Relaxed structures from a DFT study of these cases:
- (cyclopentadienyl)tris(dimethylamido)hafnium adsorbed on a full inhibitor layer of benzenethiol (bound by PhSH → C6H5* + S* + ½ H2; 2.0 per nm²) on bare W(110)
- the reaction HfCp(NMe2)3 → C11H22HfN3* + H* (by C-H scission; HfCp(NMe2)3 = (cyclopentadienyl)tris(dimethylamido)hafnium) at a full inhibitor layer of benzenethiol (bound by PhSH → C6H5* + S* + ½ H2; 2.0 per nm²) on bare W(110)
- the reaction [S]* + HfCp(NMe2)3 → NMe2* + [S]Hf(C5H5)(NMe2)2* (HfCp(NMe2)3 = (cyclopentadienyl)tris(dimethylamido)hafnium) at a full inhibitor layer of benzenethiol (bound by PhSH → C6H5* + S* + ½ H2; 2.0 per nm²) on bare W(110)
- the reaction HfCp(NMe2)3 → Hf(C5H5)(NMe2)2* + NMe2* (HfCp(NMe2)3 = (cyclopentadienyl)tris(dimethylamido)hafnium) at a full inhibitor layer of benzenethiol (bound by PhSH → C6H5* + S* + ½ H2; 2.0 per nm²) on bare W(110)
- (cyclopentadienyl)tris(dimethylamido)hafnium adsorbed on a full inhibitor layer of benzenethiol (bound by PhSH → C6H5* + S* + ½ H2; 2.0 per nm²), less one molecule per cell, on bare W(110)
- the reaction HfCp(NMe2)3 → C11H22HfN3* + H* (by C-H scission; HfCp(NMe2)3 = (cyclopentadienyl)tris(dimethylamido)hafnium) at a full inhibitor layer of benzenethiol (bound by PhSH → C6H5* + S* + ½ H2; 2.0 per nm²), less one molecule per cell, on bare W(110)

They can include metastable forms and reference structures, such as a clean host or a free molecule. Learned potentials proposed many of the starting structures, and made any amorphous part.

A slab (C20H21NS2W84), relaxed in r2SCAN+rVV10 with the first 42 atoms held:
128
Lattice="12.9382 0 0 -5.9863 11.47 0 0 0 30" pbc="T T F"
W 3.862 0.273 6
W 11.586 0.819 6
W 6.373 1.365 6
W 1.159 1.912 6
W 8.883 2.458 6
W 3.669 3.004 6
W -1.545 3.55 6
W 6.179 4.096 6
W 0.965 4.643 6
W 8.69 5.189 6
W 3.476 5.735 6
W -1.738 6.281 6
W 5.986 6.827 6
W 0.772 7.374 6
W 8.497 7.92 6
W 3.283 8.466 6
W -1.931 9.012 6
W 5.793 9.558 6
W 0.579 10.104 6
W -4.635 10.651 6
W 3.09 11.197 6
W 0 0 8.235
W 7.724 0.546 8.235
W 2.51 1.092 8.235
W 10.235 1.639 8.235
W 5.021 2.185 8.235
W -0.193 2.731 8.235
W 7.531 3.277 8.235
W 2.317 3.823 8.235
W 10.042 4.37 8.235
W 4.828 4.916 8.235
W -0.386 5.462 8.235
W 7.338 6.008 8.235
W 2.124 6.554 8.235
W -3.09 7.101 8.235
W 4.635 7.647 8.235
W -0.579 8.193 8.235
W 7.145 8.739 8.235
W 1.931 9.285 8.235
W -3.283 9.832 8.235
W 4.441 10.378 8.235
W -0.772 10.924 8.235
W 8.882 2.458 10.431
W 0.566 10.101 10.443
W -4.634 10.653 10.422
W 3.853 0.278 10.478
W 11.588 0.82 10.462
W 6.371 1.354 10.48
W 1.161 1.896 10.465
W 3.662 3.018 10.452
W -1.557 3.537 10.471
W 6.186 4.108 10.466
W 0.975 4.637 10.451
W 8.688 5.175 10.501
W 3.481 5.763 10.461
W -1.745 6.272 10.496
W 5.996 6.829 10.496
W 0.779 7.378 10.46
W 8.508 7.913 10.495
W 3.279 8.483 10.499
W -1.933 8.987 10.477
W 5.787 9.558 10.488
W 3.074 11.203 10.478
W 7.711 0.516 12.6
W 2.517 1.093 12.598
W 10.227 1.649 12.646
W 2.334 3.791 12.617
W -0.357 5.455 12.593
W 2.097 6.512 12.637
W 7.194 8.826 12.62
W 1.916 9.316 12.641
W 12.921 0 12.668
W -0.132 2.777 12.671
W 7.496 3.275 12.68
W 10.001 4.334 12.71
W 4.796 4.869 12.656
W 4.662 7.653 12.723
W -0.583 8.225 12.69
W -3.267 9.822 12.654
W 4.986 2.142 12.75
W 7.337 6.047 12.803
W 4.42 10.431 12.806
W -0.759 10.942 12.758
W -3.083 6.986 12.871
C -0.851 1.718 14.338
C 6.583 4.736 14.326
S 2.88 7.923 14.408
C -2.43 8.327 14.367
N -2.581 5.403 14.536
S 6.4 7.612 14.457
H -0.359 5.59 14.588
C 10.676 1.817 14.782
C 7.268 3.524 14.806
C 4.39 3.696 14.802
C 5.177 4.889 14.769
C -1.029 8.265 14.83
C -3.189 9.516 14.787
C -2.453 10.753 14.791
C -0.116 0.55 14.851
C 9.955 0.591 14.916
C 6.47 2.343 14.882
C 5.022 2.39 14.916
C -0.995 10.754 14.933
C -0.325 9.485 14.965
C 4.681 10.798 15.002
H 3.029 0.187 15.143
C -1.26 5.182 15.137
C 6.117 10.833 15.083
H 3.362 3.755 15.173
H 8.938 0.598 15.301
H 0.881 0.668 15.258
H 6.928 1.434 15.269
H 10.316 2.708 15.287
H 8.205 3.561 15.344
H -1.071 4.126 15.34
H 4.845 5.776 15.294
H -0.631 7.405 15.341
H -4.139 9.425 15.299
H 8.42 5.678 15.365
H 0.684 9.472 15.363
H 5.454 0.079 15.499
H 4.492 1.642 15.489
H 4.171 9.962 15.47
H 6.613 9.969 15.504
C 9.454 5.601 15.685
H -1.159 5.734 16.079
H -3.216 6.532 16.198
H 9.56 4.775 16.403

A slab (C23H33HfN3S2W84), relaxed in r2SCAN+rVV10 with the first 42 atoms held:
146
Lattice="12.9382 0 0 -5.9863 11.47 0 0 0 27.5" pbc="T T F"
W 3.862 0.273 6
W 11.586 0.819 6
W 6.373 1.365 6
W 1.159 1.912 6
W 8.883 2.458 6
W 3.669 3.004 6
W -1.545 3.55 6
W 6.179 4.096 6
W 0.965 4.643 6
W 8.69 5.189 6
W 3.476 5.735 6
W -1.738 6.281 6
W 5.986 6.827 6
W 0.772 7.374 6
W 8.497 7.92 6
W 3.283 8.466 6
W -1.931 9.012 6
W 5.793 9.558 6
W 0.579 10.104 6
W -4.635 10.651 6
W 3.09 11.197 6
W 0 0 8.235
W 7.724 0.546 8.235
W 2.51 1.092 8.235
W 10.235 1.639 8.235
W 5.021 2.185 8.235
W -0.193 2.731 8.235
W 7.531 3.277 8.235
W 2.317 3.823 8.235
W 10.042 4.37 8.235
W 4.828 4.916 8.235
W -0.386 5.462 8.235
W 7.338 6.008 8.235
W 2.124 6.554 8.235
W -3.09 7.101 8.235
W 4.635 7.647 8.235
W -0.579 8.193 8.235
W 7.145 8.739 8.235
W 1.931 9.285 8.235
W -3.283 9.832 8.235
W 4.441 10.378 8.235
W -0.772 10.924 8.235
W 8.881 2.458 10.44
W 3.695 2.995 10.448
W 8.696 5.176 10.442
W -1.747 6.297 10.446
W -4.639 10.649 10.437
W 3.864 0.281 10.492
W 11.589 0.83 10.481
W 6.373 1.345 10.503
W 1.162 1.907 10.495
W -1.539 3.543 10.492
W 6.184 4.093 10.472
W 0.965 4.637 10.474
W 3.467 5.746 10.479
W 5.978 6.827 10.48
W 0.777 7.356 10.464
W 8.488 7.925 10.486
W 3.267 8.482 10.47
W -1.936 9.007 10.461
W 5.79 9.56 10.493
W 0.574 10.091 10.464
W 3.082 11.213 10.475
W 7.73 0.504 12.606
W 2.545 1.108 12.61
W 7.543 3.289 12.622
W 2.372 3.778 12.623
W 10.036 4.382 12.614
W 4.825 4.886 12.638
W -0.482 5.488 12.641
W 1.911 9.273 12.608
W 10.254 1.632 12.69
W 7.372 5.992 12.654
W 2.113 6.54 12.66
W -3.122 7.027 12.703
W 4.573 7.639 12.674
W -0.594 8.214 12.665
W 7.141 8.755 12.658
W -3.285 9.824 12.656
W 6.952 11.46 12.667
W 5.047 2.237 12.767
W -0.138 2.805 12.793
W 4.393 10.355 12.771
W -0.759 10.948 12.806
C -2.437 8.198 14.335
C 12.095 1.573 14.365
S 1.02 4.746 14.353
S 6.204 7.204 14.389
H 7.339 3.697 14.577
C 6.459 2.967 14.745
C 5.103 3.575 14.712
H 5.015 4.707 14.667
C -0.101 0.39 14.835
C 10.694 1.646 14.825
C -1.039 8.098 14.804
C -3.166 9.406 14.788
C 9.975 0.417 14.939
C -0.296 9.309 14.932
C -2.408 10.619 14.898
C -0.957 10.597 14.974
C 4.685 10.619 14.976
C 6.132 10.644 14.975
H 3.101 0.05 15.283
H 8.952 0.42 15.309
H 0.884 0.495 15.273
H 10.333 2.541 15.308
H -0.675 7.185 15.262
H -4.113 9.308 15.309
H 0.725 9.27 15.311
H 6.636 9.763 15.36
H 4.193 9.777 15.451
H -0.462 11.406 15.491
H 9.643 4.545 15.696
C 4.351 2.95 15.806
H 3.349 5.465 15.792
C 6.505 2.126 15.928
H 3.309 3.136 16.023
H 8.845 6.812 15.997
H 7.319 1.47 16.203
H 3.649 7.131 16.265
C 5.187 2.049 16.462
C 3.586 6.099 16.644
H 8.962 3.24 16.705
C 9.197 4.309 16.68
N 8.017 5.108 16.927
C 8.361 6.518 16.939
H 7.473 7.136 17.07
Hf 6.208 4.219 17.177
H 4.892 1.41 17.284
N 4.818 5.7 17.282
H 2.737 6.056 17.344
H 9.975 4.489 17.437
H 9.064 6.741 17.756
H 5.279 7.638 18.001
C 5.135 6.612 18.372
H 6.056 6.315 18.888
N 6.332 3.562 19.089
H 4.331 6.636 19.122
H 4.235 3.406 19.175
H 8.405 3.67 19.37
C 5.114 3.244 19.807
C 7.503 3.405 19.922
H 5.098 2.196 20.141
H 7.611 2.371 20.281
H 4.997 3.874 20.702
H 7.451 4.05 20.813

A slab (C23H33HfN3S2W84), relaxed in r2SCAN+rVV10 with the first 42 atoms held:
146
Lattice="12.9382 0 0 -5.9863 11.47 0 0 0 27.5" pbc="T T F"
W 3.862 0.273 6
W 11.586 0.819 6
W 6.373 1.365 6
W 1.159 1.912 6
W 8.883 2.458 6
W 3.669 3.004 6
W -1.545 3.55 6
W 6.179 4.096 6
W 0.965 4.643 6
W 8.69 5.189 6
W 3.476 5.735 6
W -1.738 6.281 6
W 5.986 6.827 6
W 0.772 7.374 6
W 8.497 7.92 6
W 3.283 8.466 6
W -1.931 9.012 6
W 5.793 9.558 6
W 0.579 10.104 6
W -4.635 10.651 6
W 3.09 11.197 6
W 0 0 8.235
W 7.724 0.546 8.235
W 2.51 1.092 8.235
W 10.235 1.639 8.235
W 5.021 2.185 8.235
W -0.193 2.731 8.235
W 7.531 3.277 8.235
W 2.317 3.823 8.235
W 10.042 4.37 8.235
W 4.828 4.916 8.235
W -0.386 5.462 8.235
W 7.338 6.008 8.235
W 2.124 6.554 8.235
W -3.09 7.101 8.235
W 4.635 7.647 8.235
W -0.579 8.193 8.235
W 7.145 8.739 8.235
W 1.931 9.285 8.235
W -3.283 9.832 8.235
W 4.441 10.378 8.235
W -0.772 10.924 8.235
W 8.88 2.44 10.439
W 3.684 3.005 10.42
W -1.751 6.297 10.448
W -4.637 10.65 10.43
W 3.862 0.282 10.483
W 11.592 0.83 10.48
W 6.376 1.354 10.509
W 1.159 1.909 10.489
W -1.541 3.546 10.486
W 6.166 4.098 10.481
W 0.966 4.646 10.468
W 8.681 5.17 10.463
W 3.47 5.75 10.478
W 5.985 6.832 10.492
W 0.777 7.355 10.463
W 8.49 7.915 10.489
W 3.271 8.476 10.477
W -1.939 9.004 10.461
W 5.788 9.561 10.493
W 0.579 10.09 10.465
W 3.088 11.203 10.478
W 7.702 0.494 12.626
W 2.526 1.101 12.601
W 2.376 3.764 12.608
W 10.06 4.379 12.605
W -0.466 5.495 12.648
W 7.154 8.784 12.64
W 1.917 9.272 12.613
W 0.004 0 12.672
W 10.273 1.633 12.684
W 7.599 3.249 12.698
W 4.821 4.873 12.655
W 7.362 5.985 12.726
W 2.133 6.525 12.659
W -3.132 7.012 12.719
W 4.585 7.609 12.675
W -0.587 8.205 12.661
W -3.288 9.823 12.656
W 4.981 2.198 12.794
W -0.13 2.825 12.777
W 4.383 10.384 12.774
W -0.784 10.91 12.792
C -0.829 1.606 14.342
S 1.07 4.774 14.352
S 6.259 7.45 14.415
C -2.443 8.169 14.352
C 6.842 1.974 14.561
C 5.275 3.784 14.647
C 6.716 4.336 14.587
C -0.07 0.45 14.843
C 10.721 1.694 14.836
C -1.042 8.069 14.802
C -3.163 9.39 14.78
H 7.216 0.999 14.902
C 5.389 2.274 14.86
C 7.637 3.197 14.856
C -0.288 9.275 14.906
C -2.393 10.604 14.864
C 10.023 0.465 15.008
C -0.936 10.578 14.954
C 4.736 10.675 15
C 6.181 10.708 15.023
H 6.943 5.281 15.077
H 4.513 4.308 15.235
H 3.117 0.035 15.253
H 0.92 0.583 15.266
H 8.615 3.24 15.315
H -0.674 7.154 15.252
H 0.733 9.231 15.288
H -4.104 9.305 15.312
H 9.024 0.464 15.429
H 10.404 2.592 15.356
H 4.242 9.817 15.443
H 6.691 9.844 15.43
H 4.807 1.741 15.607
H -0.454 11.335 15.562
H 3.112 2.946 16.193
H 8.947 4.941 16.723
H 8.279 6.57 16.694
Hf 6.394 3.332 16.923
C 3.185 2.919 17.283
C 8.352 5.655 17.3
H 2.78 1.953 17.622
N 7.039 5.123 17.629
H 1.522 11.247 17.591
N 4.544 3.112 17.738
H 2.517 3.701 17.67
H 9.532 1.28 17.778
N 7.501 1.886 17.831
H 6.146 7.03 17.771
H 5.914 0.504 17.867
H 9.267 3.013 18.028
C 6.973 0.572 18.135
H 8.924 5.899 18.206
C 8.877 2.019 18.263
C 6.258 6.106 18.357
H 5.26 5.723 18.572
H 7.059 0.34 19.207
C 4.621 3.073 19.191
H 8.972 1.877 19.35
H 6.738 6.375 19.308
H 5.652 3.219 19.535
H 4.274 2.108 19.589
H 4.008 3.863 19.648

A slab (C23H33HfN3S2W84), relaxed in r2SCAN+rVV10 with the first 42 atoms held:
146
Lattice="12.9382 0 0 -5.9863 11.47 0 0 0 27.5" pbc="T T F"
W 3.862 0.273 6
W 11.586 0.819 6
W 6.373 1.365 6
W 1.159 1.912 6
W 8.883 2.458 6
W 3.669 3.004 6
W -1.545 3.55 6
W 6.179 4.096 6
W 0.965 4.643 6
W 8.69 5.189 6
W 3.476 5.735 6
W -1.738 6.281 6
W 5.986 6.827 6
W 0.772 7.374 6
W 8.497 7.92 6
W 3.283 8.466 6
W -1.931 9.012 6
W 5.793 9.558 6
W 0.579 10.104 6
W -4.635 10.651 6
W 3.09 11.197 6
W 0 0 8.235
W 7.724 0.546 8.235
W 2.51 1.092 8.235
W 10.235 1.639 8.235
W 5.021 2.185 8.235
W -0.193 2.731 8.235
W 7.531 3.277 8.235
W 2.317 3.823 8.235
W 10.042 4.37 8.235
W 4.828 4.916 8.235
W -0.386 5.462 8.235
W 7.338 6.008 8.235
W 2.124 6.554 8.235
W -3.09 7.101 8.235
W 4.635 7.647 8.235
W -0.579 8.193 8.235
W 7.145 8.739 8.235
W 1.931 9.285 8.235
W -3.283 9.832 8.235
W 4.441 10.378 8.235
W -0.772 10.924 8.235
W 8.885 2.458 10.446
W 3.696 2.999 10.447
W 8.699 5.171 10.444
W -1.744 6.298 10.442
W -4.641 10.645 10.435
W 3.86 0.279 10.482
W 11.584 0.833 10.488
W 6.381 1.36 10.509
W 1.158 1.907 10.496
W -1.537 3.54 10.496
W 6.181 4.097 10.48
W 0.967 4.637 10.476
W 3.471 5.743 10.486
W 5.977 6.822 10.474
W 0.776 7.355 10.46
W 8.488 7.928 10.483
W 3.262 8.483 10.465
W -1.935 9.009 10.459
W 5.792 9.556 10.49
W 0.575 10.095 10.464
W 3.084 11.216 10.478
W 7.714 0.495 12.604
W 2.543 1.106 12.603
W 2.381 3.788 12.625
W 10.036 4.398 12.609
W -0.475 5.482 12.64
W 7.391 5.993 12.647
W 1.906 9.265 12.609
W 10.275 1.605 12.731
W 5.023 2.215 12.718
W 7.526 3.313 12.723
W 4.837 4.909 12.663
W 2.106 6.543 12.663
W -3.124 7.037 12.693
W 4.548 7.644 12.66
W -0.592 8.209 12.663
W 7.125 8.736 12.662
W -3.283 9.825 12.653
W 6.959 11.446 12.654
W -0.122 2.791 12.798
W 4.393 10.348 12.763
W -0.766 10.946 12.794
H 9.18 3.042 13.66
C -2.427 8.214 14.318
C -0.777 1.518 14.378
S 1.024 4.751 14.356
S 6.11 7.059 14.369
C 6.545 2.911 14.611
C 5.16 3.434 14.732
H 4.938 4.541 14.656
C -0.023 0.332 14.818
C -1.035 8.099 14.8
C -3.151 9.429 14.776
C 10.769 1.554 14.861
C -0.28 9.303 14.925
C -2.377 10.634 14.884
C 6.225 10.566 14.911
C 10.067 0.322 14.984
C 4.771 10.526 14.96
C -0.93 10.596 14.961
H 0.968 0.433 15.245
H 3.146 0.073 15.27
H -0.682 7.183 15.26
H -4.079 9.332 15.33
H 0.739 9.256 15.308
H 6.744 9.686 15.287
H 9.056 0.312 15.38
H 10.413 2.438 15.367
H 9.862 4.7 15.514
H 4.305 9.678 15.451
H -0.425 11.41 15.463
C 6.705 2.071 15.767
H 3.393 5.271 15.841
C 4.527 2.809 15.894
H 9.023 6.987 15.863
H 7.578 1.473 15.991
H 3.518 2.99 16.236
H 3.653 6.96 16.247
C 5.468 1.97 16.479
H 9.183 3.402 16.531
C 9.411 4.474 16.501
N 8.221 5.252 16.739
C 3.683 5.936 16.653
C 8.528 6.665 16.789
Hf 6.472 4.241 16.932
H 7.622 7.258 16.916
N 4.987 5.615 17.177
H 10.185 4.664 17.261
H 5.305 1.363 17.359
H 2.91 5.872 17.434
H 9.21 6.891 17.624
H 5.389 7.582 17.851
C 5.338 6.551 18.236
H 6.311 6.311 18.676
N 6.685 3.591 18.849
H 4.606 3.341 19.045
H 4.596 6.533 19.047
H 8.762 3.801 19.054
C 5.525 3.193 19.619
C 7.897 3.472 19.629
H 5.57 2.134 19.919
H 8.075 2.434 19.951
H 5.437 3.786 20.542
H 7.846 4.086 20.542

A slab (C23H33HfN3S2W84), relaxed in r2SCAN+rVV10 with the first 42 atoms held:
146
Lattice="12.9382 0 0 -5.9863 11.47 0 0 0 27.5" pbc="T T F"
W 3.862 0.273 6
W 11.586 0.819 6
W 6.373 1.365 6
W 1.159 1.912 6
W 8.883 2.458 6
W 3.669 3.004 6
W -1.545 3.55 6
W 6.179 4.096 6
W 0.965 4.643 6
W 8.69 5.189 6
W 3.476 5.735 6
W -1.738 6.281 6
W 5.986 6.827 6
W 0.772 7.374 6
W 8.497 7.92 6
W 3.283 8.466 6
W -1.931 9.012 6
W 5.793 9.558 6
W 0.579 10.104 6
W -4.635 10.651 6
W 3.09 11.197 6
W 0 0 8.235
W 7.724 0.546 8.235
W 2.51 1.092 8.235
W 10.235 1.639 8.235
W 5.021 2.185 8.235
W -0.193 2.731 8.235
W 7.531 3.277 8.235
W 2.317 3.823 8.235
W 10.042 4.37 8.235
W 4.828 4.916 8.235
W -0.386 5.462 8.235
W 7.338 6.008 8.235
W 2.124 6.554 8.235
W -3.09 7.101 8.235
W 4.635 7.647 8.235
W -0.579 8.193 8.235
W 7.145 8.739 8.235
W 1.931 9.285 8.235
W -3.283 9.832 8.235
W 4.441 10.378 8.235
W -0.772 10.924 8.235
W 8.885 2.459 10.446
W 3.696 3 10.447
W 8.699 5.171 10.444
W -1.744 6.298 10.442
W -4.641 10.645 10.435
W 3.86 0.279 10.482
W 11.584 0.832 10.487
W 6.381 1.36 10.508
W 1.158 1.907 10.497
W -1.537 3.54 10.496
W 6.181 4.096 10.479
W 0.966 4.637 10.476
W 3.471 5.743 10.485
W 5.977 6.823 10.475
W 0.776 7.355 10.46
W 8.488 7.928 10.483
W 3.262 8.483 10.466
W -1.935 9.008 10.459
W 5.792 9.556 10.492
W 0.576 10.095 10.464
W 3.083 11.215 10.477
W 7.712 0.496 12.604
W 2.543 1.107 12.601
W 2.379 3.788 12.625
W 10.036 4.398 12.61
W -0.474 5.483 12.64
W 7.39 5.993 12.648
W 1.906 9.267 12.61
W 10.273 1.604 12.728
W 5.022 2.217 12.719
W 7.524 3.312 12.721
W 4.836 4.908 12.659
W 2.106 6.542 12.663
W -3.123 7.036 12.695
W 4.547 7.644 12.66
W -0.592 8.21 12.662
W 7.128 8.734 12.661
W -3.283 9.825 12.654
W 6.957 11.445 12.652
W -0.123 2.791 12.798
W 4.393 10.348 12.766
W -0.766 10.946 12.792
H 9.178 3.04 13.658
C -2.426 8.213 14.319
C -0.776 1.516 14.377
S 1.021 4.749 14.358
S 6.107 7.056 14.37
C 6.54 2.913 14.61
C 5.155 3.44 14.729
H 4.934 4.547 14.651
C -0.022 0.33 14.815
C -1.033 8.098 14.8
C -3.149 9.428 14.776
C 10.771 1.555 14.858
C -0.278 9.302 14.924
C -2.374 10.633 14.885
C 6.226 10.565 14.908
C 10.067 0.321 14.981
C 4.773 10.527 14.962
C -0.928 10.594 14.962
H 0.97 0.43 15.239
H 3.148 0.072 15.269
H -0.679 7.181 15.257
H -4.077 9.334 15.33
H 0.743 9.255 15.303
H 6.744 9.684 15.282
H 9.055 0.311 15.374
H 10.417 2.438 15.366
H 4.305 9.678 15.449
H 9.851 4.724 15.485
H -0.422 11.409 15.461
C 6.698 2.073 15.765
H 3.403 5.281 15.847
C 4.522 2.816 15.891
H 9.007 7.007 15.865
H 7.569 1.474 15.991
H 3.514 3.001 16.234
H 3.657 6.969 16.264
C 5.461 1.976 16.478
H 9.182 3.415 16.494
C 9.409 4.486 16.474
N 8.218 5.26 16.727
C 3.688 5.942 16.663
C 8.523 6.672 16.792
Hf 6.472 4.245 16.928
H 7.615 7.261 16.935
H 10.188 4.671 17.23
N 4.991 5.622 17.19
H 5.297 1.368 17.357
H 2.912 5.872 17.441
H 9.212 6.891 17.622
H 5.386 7.584 17.882
C 5.333 6.551 18.258
H 6.302 6.308 18.706
N 6.704 3.594 18.842
H 4.629 3.312 19.049
H 8.777 3.84 19.038
H 4.582 6.527 19.062
C 5.553 3.189 19.622
C 7.919 3.505 19.62
H 5.617 2.136 19.938
H 8.115 2.475 19.955
H 5.457 3.795 20.536
H 7.861 4.129 20.525
